Relaxed structures from a DFT study of a vacancy of Se in free-standing monolayer InSe

They can include metastable forms and reference structures, such as a clean host or a free molecule. Learned potentials proposed many of the starting structures, and made any amorphous part.

A slab (In128Se127, charge +2), relaxed in r2SCAN+rVV10:
255
Lattice="32.0571 0 0 -16.0285 27.7622 0 0 0 21" pbc="T T F"
Se 0 2.313 7.745
Se 4.073 2.293 7.791
Se 27.984 2.293 7.793
Se -2.018 5.85 7.792
Se 2.019 5.851 7.79
Se -13.974 26.559 7.793
Se 13.975 26.559 7.793
Se 8.038 2.312 7.875
Se 12.032 2.312 7.896
Se 16.029 2.313 7.905
Se 20.026 2.312 7.898
Se 24.019 2.312 7.877
Se 6.031 5.795 7.866
Se 10.031 5.787 7.891
Se 14.03 5.785 7.907
Se 18.028 5.785 7.907
Se 22.027 5.787 7.893
Se 26.027 5.795 7.868
Se -4.017 9.275 7.875
Se 0 9.289 7.851
Se 4.018 9.276 7.874
Se 8.024 9.263 7.891
Se 12.027 9.257 7.907
Se 16.029 9.255 7.913
Se 20.031 9.257 7.908
Se 24.033 9.263 7.893
Se -6.015 12.734 7.896
Se -2.006 12.741 7.884
Se 2.006 12.741 7.883
Se 6.015 12.734 7.895
Se 10.021 12.728 7.907
Se 14.026 12.724 7.913
Se 18.031 12.724 7.914
Se 22.036 12.728 7.908
Se -8.014 16.195 7.905
Se -4.007 16.2 7.9
Se 0 16.203 7.896
Se 4.008 16.2 7.899
Se 8.014 16.196 7.905
Se 12.021 16.191 7.908
Se 16.029 16.189 7.909
Se 20.037 16.191 7.908
Se -10.012 19.657 7.898
Se -6.006 19.662 7.9
Se -2.002 19.666 7.901
Se 2.003 19.666 7.901
Se 6.007 19.663 7.901
Se 10.012 19.657 7.898
Se 14.022 19.653 7.895
Se 18.035 19.652 7.895
Se -12.008 23.116 7.878
Se -8.001 23.125 7.885
Se -4 23.132 7.897
Se 0 23.134 7.902
Se 4.001 23.132 7.898
Se 8.002 23.125 7.886
Se 12.008 23.116 7.878
Se 16.029 23.112 7.87
Se -9.988 26.588 7.853
Se -5.995 26.599 7.884
Se -1.998 26.603 7.9
Se 1.999 26.603 7.901
Se 5.996 26.6 7.886
Se 9.988 26.588 7.855
In 2.042 3.493 8.886
In 30.015 3.492 8.886
In 16.029 27.718 8.887
In 6.055 3.485 9.123
In 26.003 3.485 9.125
In 0 6.981 9.082
In 4.042 6.971 9.122
In 28.015 6.971 9.124
In -2.01 10.438 9.146
In 2.011 10.438 9.145
In 14.016 24.247 9.126
In 18.041 24.247 9.125
In -9.998 24.273 9.148
In 9.998 24.273 9.149
In -11.986 27.742 9.083
In 11.986 27.742 9.084
In -7.987 27.755 9.147
In 7.988 27.755 9.149
In 12.034 -0.001 9.173
In 16.029 0 9.181
In 20.024 -0.002 9.174
In 10.044 3.477 9.165
In 14.033 3.473 9.182
In 18.025 3.473 9.183
In 22.014 3.477 9.168
In 12.035 6.947 9.181
In 16.029 6.945 9.189
In 20.023 6.947 9.183
In 8.044 6.958 9.161
In 24.014 6.957 9.163
In 6.03 10.43 9.165
In 10.031 10.419 9.181
In 14.03 10.413 9.191
In 18.028 10.413 9.191
In 22.027 10.419 9.182
In 26.028 10.43 9.166
In -8.02 13.886 9.183
In -4.012 13.893 9.173
In 0 13.895 9.166
In 4.012 13.893 9.172
In 8.021 13.886 9.182
In 12.025 13.879 9.189
In 16.029 13.876 9.192
In 20.032 13.879 9.189
In -10.016 17.344 9.183
In 10.017 17.344 9.184
In 14.025 17.337 9.184
In 18.033 17.337 9.184
In -6.01 17.352 9.181
In -2.003 17.356 9.178
In 2.004 17.356 9.178
In 6.011 17.352 9.181
In -8.007 20.812 9.174
In -4.003 20.819 9.178
In 0 20.822 9.18
In 4.003 20.819 9.179
In 8.007 20.812 9.175
In 12.015 20.796 9.169
In 16.029 20.788 9.165
In 20.043 20.796 9.168
In -5.998 24.285 9.168
In -1.999 24.29 9.178
In 2 24.29 9.179
In 5.999 24.285 9.169
In 2.402 3.7 11.651
In 29.655 3.7 11.652
In 16.029 27.303 11.653
In 6.072 3.489 11.918
In 25.986 3.489 11.92
In 0 6.964 11.863
In 4.054 6.984 11.918
In 8.041 6.956 11.948
In 24.016 6.956 11.95
In 28.003 6.984 11.919
In -2.002 10.427 11.93
In 2.002 10.426 11.93
In 14.011 24.23 11.921
In 18.047 24.23 11.921
In -10.003 24.286 11.933
In 10.004 24.286 11.934
In -12.001 27.751 11.864
In -8.001 27.753 11.931
In 8.002 27.753 11.933
In 12.001 27.751 11.866
In 12.026 -0.001 11.959
In 16.029 0 11.967
In 20.031 -0.001 11.96
In 10.038 3.478 11.952
In 14.03 3.472 11.968
In 18.028 3.472 11.969
In 22.019 3.478 11.954
In 12.032 6.946 11.968
In 16.029 6.943 11.975
In 20.026 6.946 11.969
In 6.027 10.425 11.951
In 10.028 10.417 11.968
In 14.028 10.413 11.977
In 18.029 10.413 11.978
In 22.03 10.417 11.969
In 26.03 10.425 11.952
In -8.018 13.884 11.969
In -4.008 13.886 11.959
In 0 13.889 11.952
In 4.009 13.886 11.958
In 8.018 13.884 11.968
In 12.024 13.88 11.975
In 16.029 13.878 11.978
In 20.033 13.88 11.976
In -10.017 17.347 11.97
In 10.018 17.347 11.97
In 14.024 17.34 11.97
In 18.033 17.34 11.97
In -6.01 17.352 11.967
In -2.003 17.354 11.964
In 2.004 17.354 11.964
In 6.01 17.352 11.967
In -8.01 20.818 11.96
In -4.005 20.821 11.964
In 0 20.822 11.966
In 4.005 20.821 11.965
In 8.011 20.818 11.961
In 12.018 20.801 11.955
In 16.029 20.791 11.952
In 20.04 20.801 11.955
In -6.004 24.288 11.954
In -2.001 24.291 11.964
In 2.002 24.291 11.965
In 6.004 24.288 11.955
Se 3.968 2.314 13.16
Se 8.006 2.308 13.215
Se 12.015 2.312 13.239
Se 16.028 2.312 13.246
Se 20.042 2.311 13.24
Se 24.052 2.308 13.217
Se 28.09 2.314 13.161
Se -1.984 5.75 13.16
Se 1.984 5.75 13.16
Se 6.007 5.782 13.207
Se 10.014 5.782 13.236
Se 14.023 5.782 13.248
Se 18.034 5.782 13.249
Se 22.043 5.782 13.238
Se 26.05 5.782 13.21
Se 0 9.222 13.191
Se 3.997 9.25 13.214
Se -3.997 9.25 13.216
Se 8.01 9.252 13.236
Se 12.019 9.253 13.249
Se 20.038 9.253 13.25
Se 24.047 9.252 13.237
Se -6.005 12.721 13.239
Se -1.999 12.713 13.227
Se 2 12.712 13.227
Se 6.006 12.72 13.238
Se 10.015 12.724 13.248
Se 22.042 12.724 13.249
Se -8.012 16.195 13.246
Se -4.005 16.191 13.24
Se 0 16.189 13.238
Se 4.006 16.191 13.24
Se 8.013 16.195 13.246
Se -10.018 19.671 13.241
Se -6.013 19.668 13.241
Se -2.004 19.664 13.242
Se 2.004 19.664 13.243
Se 6.013 19.668 13.242
Se 10.019 19.671 13.241
Se 14.025 19.669 13.24
Se 18.033 19.669 13.239
Se -12.02 23.146 13.218
Se -8.022 23.145 13.229
Se -4.012 23.138 13.239
Se 0 23.136 13.243
Se 4.012 23.138 13.24
Se 8.023 23.144 13.23
Se 12.021 23.146 13.219
Se 16.029 23.14 13.211
Se -14.044 26.64 13.161
Se -10.046 26.622 13.193
Se -6.023 26.608 13.228
Se -2.008 26.606 13.241
Se 2.008 26.606 13.241
Se 6.023 26.608 13.23
Se 10.046 26.622 13.194
Se 14.045 26.64 13.162
Se 16.029 9.253 13.255
Se 14.024 12.725 13.255
Se 18.033 12.725 13.255
Se 12.02 16.197 13.25
Se 16.029 16.197 13.251
Se 20.037 16.197 13.25

A slab (In72Se71, charge +1, net moment 1 μB), relaxed in rev-vdW-DF2:
143
Lattice="24.2958 0 0 -12.1479 21.0408 0 0 0 21" pbc="T T F"
Se 0 2.338 7.656
Se 4.096 2.318 7.872
Se 8.109 2.34 7.926
Se 12.147 2.343 7.941
Se 16.186 2.339 7.922
Se 20.2 2.318 7.868
Se 14.167 5.847 7.948
Se -2.03 5.895 7.869
Se 2.031 5.895 7.872
Se 6.09 5.854 7.912
Se 18.206 5.854 7.907
Se -4.056 9.36 7.922
Se 0 9.383 7.881
Se 4.056 9.359 7.926
Se 16.192 9.354 7.947
Se -6.079 12.856 7.939
Se -2.028 12.864 7.919
Se 2.028 12.864 7.92
Se 6.078 12.855 7.941
Se 10.122 12.852 7.948
Se 14.173 12.853 7.947
Se 12.148 16.347 7.907
Se -8.094 16.355 7.922
Se -4.046 16.359 7.919
Se 0 16.365 7.919
Se 4.045 16.359 7.919
Se 8.094 16.354 7.922
Se -10.083 19.842 7.87
Se 10.083 19.842 7.868
Se -6.046 19.856 7.881
Se -2.018 19.872 7.92
Se 2.017 19.871 7.919
Se 6.045 19.855 7.878
Se 10.127 5.847 7.95
Se 8.103 9.354 7.95
Se 12.147 9.351 7.957
In 0 0.03 8.969
In -2 3.492 8.968
In 1.998 3.492 8.97
In 12.148 -0.001 9.219
In 6.095 3.522 9.199
In 10.127 3.509 9.236
In 14.169 3.508 9.233
In 18.2 3.522 9.194
In 4.074 7.024 9.2
In 8.107 7.018 9.235
In 12.148 7.015 9.248
In 16.189 7.018 9.231
In 20.222 7.024 9.195
In 0 7.063 9.167
In -6.078 10.523 9.232
In -2.024 10.53 9.202
In 2.023 10.53 9.204
In 6.077 10.523 9.236
In 10.125 10.519 9.248
In 14.171 10.519 9.246
In -8.098 14.023 9.232
In -4.049 14.027 9.218
In 0 14.03 9.21
In 4.048 14.027 9.219
In 8.098 14.023 9.233
In 12.148 14.018 9.23
In -6.065 17.53 9.202
In -2.023 17.533 9.21
In 2.022 17.532 9.21
In 6.064 17.53 9.201
In 10.126 17.507 9.194
In 14.17 17.507 9.195
In -8.056 21.016 9.167
In -4.042 21.035 9.205
In 4.041 21.035 9.201
In 8.055 21.016 9.164
In -0.002 0.174 11.822
In -1.876 3.419 11.822
In 1.881 3.424 11.823
In 12.147 -0.001 12.025
In 6.04 3.52 12.005
In 10.11 3.506 12.045
In 14.185 3.505 12.042
In 18.255 3.52 12
In 0 7.028 11.966
In 4.044 6.978 12.006
In 8.096 7.012 12.044
In 16.2 7.012 12.04
In 20.252 6.977 12.001
In -6.066 10.51 12.041
In -2.019 10.515 12.011
In 2.019 10.515 12.013
In 6.066 10.51 12.044
In -8.104 14.039 12.041
In -4.049 14.027 12.024
In 0 14.025 12.018
In 4.049 14.027 12.025
In 8.104 14.039 12.042
In 12.148 14.03 12.04
In -6.076 17.541 12.011
In -2.026 17.534 12.018
In 2.026 17.534 12.017
In 6.075 17.541 12.009
In 10.151 17.557 12
In 14.144 17.557 12.001
In -8.086 21.033 11.966
In -4.057 21.038 12.013
In 4.056 21.038 12.01
In 8.085 21.033 11.963
In 12.148 7.012 12.056
In 10.122 10.521 12.056
In 14.174 10.521 12.054
Se 3.909 2.353 13.194
Se 20.387 2.353 13.189
Se -1.968 5.713 13.19
Se 1.967 5.715 13.194
Se -10.209 19.987 13.19
Se 10.206 19.986 13.189
Se 8.05 2.335 13.305
Se 12.148 2.335 13.322
Se 16.247 2.335 13.301
Se 6.052 5.832 13.321
Se 10.114 5.84 13.338
Se 14.183 5.84 13.335
Se 18.244 5.831 13.316
Se -4.023 9.309 13.301
Se -0.001 9.323 13.302
Se 4.023 9.31 13.305
Se 8.09 9.346 13.338
Se 16.206 9.346 13.334
Se 12.148 9.352 13.344
Se -2.024 12.847 13.307
Se 2.023 12.848 13.308
Se -6.072 12.859 13.319
Se 6.072 12.86 13.322
Se 10.124 12.87 13.335
Se 14.172 12.869 13.334
Se -8.122 16.409 13.302
Se -4.058 16.371 13.307
Se 0 16.365 13.307
Se 4.058 16.372 13.306
Se 8.121 16.409 13.301
Se 12.147 16.391 13.316
Se -6.099 19.885 13.302
Se -2.035 19.875 13.308
Se 2.035 19.876 13.307
Se 6.097 19.885 13.299

A slab (In128Se127, charge +1, net moment 1 μB), relaxed in r2SCAN+rVV10:
255
Lattice="32.0571 0 0 -16.0285 27.7622 0 0 0 21" pbc="T T F"
Se 0 2.313 7.668
Se 4.049 2.296 7.871
Se 8.026 2.313 7.939
Se 24.03 2.313 7.939
Se 28.008 2.296 7.871
Se -2.009 5.829 7.871
Se 2.009 5.829 7.87
Se 6.027 5.793 7.918
Se 26.03 5.793 7.918
Se -4.013 9.265 7.939
Se 0 9.291 7.896
Se 4.013 9.265 7.939
Se -12.015 23.125 7.94
Se 12.014 23.125 7.939
Se 16.028 23.116 7.918
Se -13.989 26.578 7.871
Se -9.986 26.587 7.896
Se 9.986 26.587 7.896
Se 13.989 26.578 7.871
Se 12.026 2.316 7.973
Se 16.028 2.316 7.984
Se 20.03 2.316 7.973
Se 10.026 5.786 7.969
Se 14.028 5.786 7.987
Se 18.029 5.786 7.987
Se 22.03 5.786 7.969
Se 8.02 9.261 7.969
Se 12.025 9.256 7.989
Se 16.029 9.255 7.996
Se 20.032 9.256 7.989
Se 24.036 9.261 7.969
Se -6.015 12.728 7.973
Se -2.007 12.738 7.953
Se 2.007 12.738 7.953
Se 6.015 12.728 7.973
Se 10.021 12.726 7.987
Se 14.026 12.724 7.996
Se 18.031 12.724 7.996
Se 22.036 12.726 7.987
Se -8.017 16.193 7.984
Se -4.009 16.198 7.973
Se 0 16.201 7.969
Se 4.009 16.198 7.973
Se 8.016 16.193 7.984
Se 12.021 16.191 7.987
Se 16.028 16.191 7.989
Se 20.035 16.191 7.988
Se -10.017 19.66 7.974
Se -6.009 19.661 7.973
Se -2.003 19.665 7.975
Se 2.003 19.665 7.975
Se 6.008 19.661 7.973
Se 10.017 19.659 7.973
Se 14.022 19.657 7.969
Se 18.034 19.657 7.969
Se -8.004 23.125 7.953
Se -4.002 23.132 7.969
Se 0 23.134 7.975
Se 4.001 23.132 7.969
Se 8.004 23.125 7.953
Se -5.997 26.602 7.953
Se -1.999 26.605 7.973
Se 1.999 26.605 7.973
Se 5.996 26.601 7.953
In 0 0.03 8.968
In -1.978 3.455 8.967
In 1.977 3.455 8.966
In 12.027 -0.001 9.244
In 20.029 -0.001 9.244
In 6.029 3.484 9.188
In 10.023 3.471 9.24
In 22.034 3.471 9.239
In 26.028 3.484 9.187
In 4.028 6.949 9.188
In 8.023 6.946 9.231
In 24.034 6.946 9.231
In 28.029 6.949 9.187
In 0 6.986 9.152
In -6.014 10.415 9.24
In -2.003 10.423 9.208
In 2.003 10.423 9.208
In 6.014 10.415 9.239
In -4.01 13.887 9.244
In 0 13.888 9.235
In 4.009 13.887 9.244
In -2.004 17.353 9.25
In 2.004 17.353 9.25
In -12.02 20.817 9.24
In -8.011 20.817 9.244
In -4.006 20.82 9.25
In 4.006 20.82 9.25
In 8.01 20.817 9.244
In 12.019 20.816 9.24
In 16.028 20.812 9.231
In -10.007 24.286 9.209
In -6.005 24.289 9.235
In -2.002 24.291 9.25
In 2.002 24.291 9.25
In 6.005 24.289 9.235
In 10.006 24.286 9.208
In 14.028 24.269 9.188
In 18.029 24.269 9.188
In -11.982 27.74 9.152
In 11.981 27.739 9.152
In -8.004 27.755 9.208
In 8.003 27.755 9.208
In 16.028 0 9.255
In 14.026 3.472 9.26
In 18.03 3.472 9.26
In 12.026 6.943 9.259
In 16.029 6.942 9.269
In 20.031 6.943 9.261
In 10.022 10.414 9.261
In 14.026 10.411 9.272
In 18.031 10.411 9.272
In 22.035 10.414 9.261
In -8.017 13.882 9.26
In 8.016 13.882 9.26
In 12.022 13.88 9.269
In 16.028 13.88 9.272
In 20.035 13.88 9.269
In -10.018 17.349 9.26
In 10.018 17.349 9.26
In 14.024 17.347 9.26
In 18.033 17.347 9.26
In -6.011 17.352 9.255
In 6.01 17.352 9.255
In 0 20.822 9.252
In -0.002 0.146 11.786
In -1.879 3.396 11.786
In 1.884 3.401 11.784
In 0 6.95 11.929
In -12.013 27.757 11.929
In 12.012 27.757 11.929
In 8.001 -0.002 11.995
In 12.016 0 12.029
In 16.028 0 12.04
In 20.041 0 12.029
In 24.055 -0.002 11.994
In 5.97 3.482 11.972
In 9.994 3.468 12.026
In 14.018 3.469 12.046
In 18.039 3.469 12.046
In 22.063 3.468 12.026
In 26.087 3.482 11.972
In 3.997 6.899 11.972
In 8.007 6.936 12.018
In 12.017 6.938 12.045
In 20.04 6.938 12.046
In 24.051 6.936 12.018
In 28.061 6.898 11.972
In -5.997 10.391 12.026
In -1.996 10.4 11.994
In 1.996 10.4 11.994
In 5.997 10.391 12.026
In 10.013 10.408 12.047
In 22.044 10.408 12.047
In -8.01 13.875 12.047
In -4.005 13.876 12.029
In 0 13.875 12.021
In 4.005 13.876 12.029
In 8.01 13.875 12.046
In -2.004 17.349 12.036
In 2.004 17.349 12.035
In -10.021 17.358 12.047
In -6.011 17.351 12.04
In 6.01 17.351 12.04
In 10.021 17.358 12.047
In 14.025 17.357 12.046
In 18.032 17.357 12.046
In -12.032 20.844 12.026
In -8.018 20.826 12.03
In -4.01 20.822 12.036
In 0 20.822 12.038
In 4.009 20.822 12.035
In 8.017 20.826 12.029
In 12.032 20.844 12.026
In 16.028 20.831 12.019
In -10.023 24.304 11.995
In -6.016 24.295 12.021
In -2.006 24.293 12.036
In 2.005 24.293 12.035
In 6.016 24.295 12.021
In 10.023 24.303 11.995
In 14.055 24.322 11.972
In 18.001 24.322 11.972
In 16.028 6.938 12.055
In 14.023 10.41 12.058
In 18.034 10.41 12.058
In 12.02 13.882 12.055
In 16.028 13.883 12.058
In 20.037 13.882 12.055
Se 3.861 2.328 13.154
Se 28.196 2.328 13.153
Se -1.942 5.648 13.152
Se 1.943 5.65 13.154
Se -14.112 26.727 13.152
Se 14.11 26.726 13.153
Se 7.948 2.313 13.268
Se 11.995 2.314 13.306
Se 16.029 2.313 13.317
Se 20.062 2.313 13.306
Se 24.109 2.313 13.268
Se 5.98 5.766 13.277
Se 9.996 5.777 13.305
Se 14.018 5.781 13.325
Se 18.039 5.78 13.325
Se 22.061 5.776 13.305
Se 26.077 5.766 13.277
Se -3.974 9.196 13.268
Se 0 9.212 13.265
Se 3.974 9.197 13.268
Se 7.997 9.238 13.305
Se 12.012 9.248 13.325
Se 20.045 9.249 13.325
Se 24.06 9.238 13.305
Se 16.028 9.251 13.332
Se -5.997 12.701 13.306
Se -1.999 12.698 13.29
Se 1.999 12.698 13.29
Se 5.997 12.701 13.306
Se 10.011 12.72 13.325
Se 14.023 12.726 13.332
Se 18.034 12.726 13.332
Se 22.046 12.72 13.325
Se -8.014 16.195 13.317
Se -4.006 16.185 13.311
Se 0 16.182 13.306
Se 4.006 16.185 13.311
Se 8.014 16.195 13.317
Se 12.022 16.203 13.325
Se 16.028 16.206 13.325
Se 20.035 16.203 13.325
Se -10.032 19.688 13.306
Se -6.018 19.67 13.311
Se -2.006 19.663 13.311
Se 2.006 19.663 13.311
Se 6.018 19.67 13.311
Se 10.031 19.688 13.306
Se 14.03 19.688 13.305
Se 18.027 19.688 13.305
Se -4.018 23.141 13.306
Se 0 23.138 13.311
Se 4.018 23.141 13.306
Se -12.055 23.193 13.268
Se -8.035 23.152 13.29
Se 8.035 23.152 13.29
Se 12.054 23.193 13.268
Se 16.028 23.171 13.277
Se -10.055 26.627 13.265
Se -6.036 26.615 13.29
Se -2.012 26.609 13.311
Se 2.012 26.609 13.311
Se 6.036 26.615 13.29
Se 10.054 26.626 13.265

A slab (In72Se71), relaxed in rev-vdW-DF2:
143
Lattice="24.2958 0 0 -12.1479 21.0408 0 0 0 21" pbc="T T F"
Se -0.003 2.336 7.651
Se 4.056 2.328 7.886
Se 8.098 2.339 7.947
Se 16.198 2.339 7.95
Se 20.239 2.328 7.887
Se 6.079 5.847 7.926
Se 18.217 5.847 7.93
Se -2.02 5.854 7.887
Se 2.019 5.855 7.885
Se -4.051 9.349 7.948
Se 0 9.372 7.906
Se 4.05 9.35 7.946
Se -2.027 12.862 7.945
Se 2.027 12.863 7.945
Se -8.101 16.365 7.948
Se -4.047 16.361 7.945
Se 0 16.365 7.949
Se 4.047 16.362 7.947
Se 8.1 16.365 7.95
Se 12.147 16.359 7.93
Se -10.113 19.871 7.886
Se -6.056 19.861 7.906
Se -2.02 19.872 7.945
Se 2.02 19.872 7.947
Se 6.055 19.861 7.907
Se 10.112 19.87 7.886
Se 12.149 2.342 7.963
Se 10.125 5.845 7.964
Se 14.172 5.845 7.966
Se 8.1 9.353 7.964
Se 12.148 9.351 7.972
Se 16.196 9.352 7.965
Se -6.078 12.856 7.963
Se 6.078 12.857 7.963
Se 10.123 12.858 7.966
Se 14.172 12.857 7.965
In -0.001 0.08 9.089
In -1.954 3.465 9.088
In 1.951 3.464 9.082
In 12.148 -0.001 9.242
In 6.052 3.505 9.207
In 10.117 3.504 9.249
In 18.244 3.505 9.21
In -4.037 6.995 9.209
In -0.001 7.028 9.18
In 4.037 6.995 9.206
In 8.092 7.01 9.242
In 16.205 7.009 9.245
In -6.069 10.516 9.25
In -2.018 10.52 9.224
In 2.017 10.52 9.223
In 6.069 10.516 9.249
In -4.048 14.028 9.24
In 0 14.026 9.236
In 4.048 14.028 9.242
In 12.148 14.036 9.246
In -6.071 17.54 9.224
In -2.025 17.534 9.236
In 2.025 17.534 9.238
In 6.071 17.54 9.226
In -10.133 17.554 9.208
In 10.133 17.554 9.21
In -8.087 21.033 9.179
In -4.054 21.035 9.223
In 4.054 21.035 9.226
In 8.087 21.033 9.179
In 14.179 3.504 9.251
In 12.148 7.012 9.257
In 10.122 10.521 9.257
In 14.174 10.521 9.258
In -8.1 14.034 9.25
In 8.1 14.034 9.251
In -0.002 0.382 11.924
In -1.694 3.314 11.923
In 1.702 3.321 11.918
In 4.037 0.007 11.982
In 8.079 0 12.03
In 12.148 0 12.048
In 16.216 0 12.033
In 20.258 0.007 11.982
In 5.985 3.505 12.013
In 18.312 3.504 12.016
In -4.002 6.936 12.015
In 4.003 6.938 12.012
In 0 7 11.982
In -2.015 10.504 12.031
In 2.015 10.504 12.03
In -4.05 14.027 12.046
In 0 14.021 12.043
In 4.049 14.027 12.047
In -2.03 17.537 12.044
In 2.029 17.537 12.045
In -10.167 17.614 12.014
In -6.084 17.551 12.031
In 6.083 17.551 12.033
In 10.166 17.613 12.016
In 10.098 3.502 12.057
In 14.198 3.501 12.059
In 8.08 7.003 12.05
In 12.148 7.008 12.064
In 16.217 7.002 12.053
In -6.057 10.501 12.058
In 6.057 10.501 12.056
In 10.119 10.523 12.064
In 14.177 10.523 12.065
In 12.148 14.05 12.053
In -8.107 14.052 12.058
In 8.107 14.052 12.059
Se 3.874 2.354 13.221
Se 20.423 2.353 13.223
Se -1.949 5.683 13.222
Se 1.952 5.685 13.221
Se -10.226 20.018 13.222
Se 10.224 20.017 13.222
Se 8.03 2.342 13.308
Se 12.147 2.34 13.333
Se 16.266 2.342 13.311
Se 6.04 5.825 13.323
Se 10.11 5.841 13.343
Se 14.186 5.841 13.345
Se 18.257 5.825 13.326
Se -4.018 9.29 13.309
Se 0 9.313 13.317
Se 4.019 9.291 13.308
Se 8.089 9.342 13.343
Se 16.207 9.342 13.344
Se 12.148 9.351 13.349
Se -2.025 12.843 13.327
Se 2.025 12.842 13.327
Se -6.076 12.857 13.333
Se 6.076 12.857 13.333
Se 10.127 12.871 13.345
Se 14.169 12.872 13.345
Se -8.137 16.423 13.309
Se -4.063 16.372 13.327
Se -0.001 16.365 13.329
Se 4.062 16.372 13.329
Se 8.136 16.422 13.311
Se 12.148 16.405 13.326
Se -6.108 19.892 13.317
Se -2.038 19.88 13.327
Se 2.037 19.88 13.329
Se 6.108 19.891 13.319
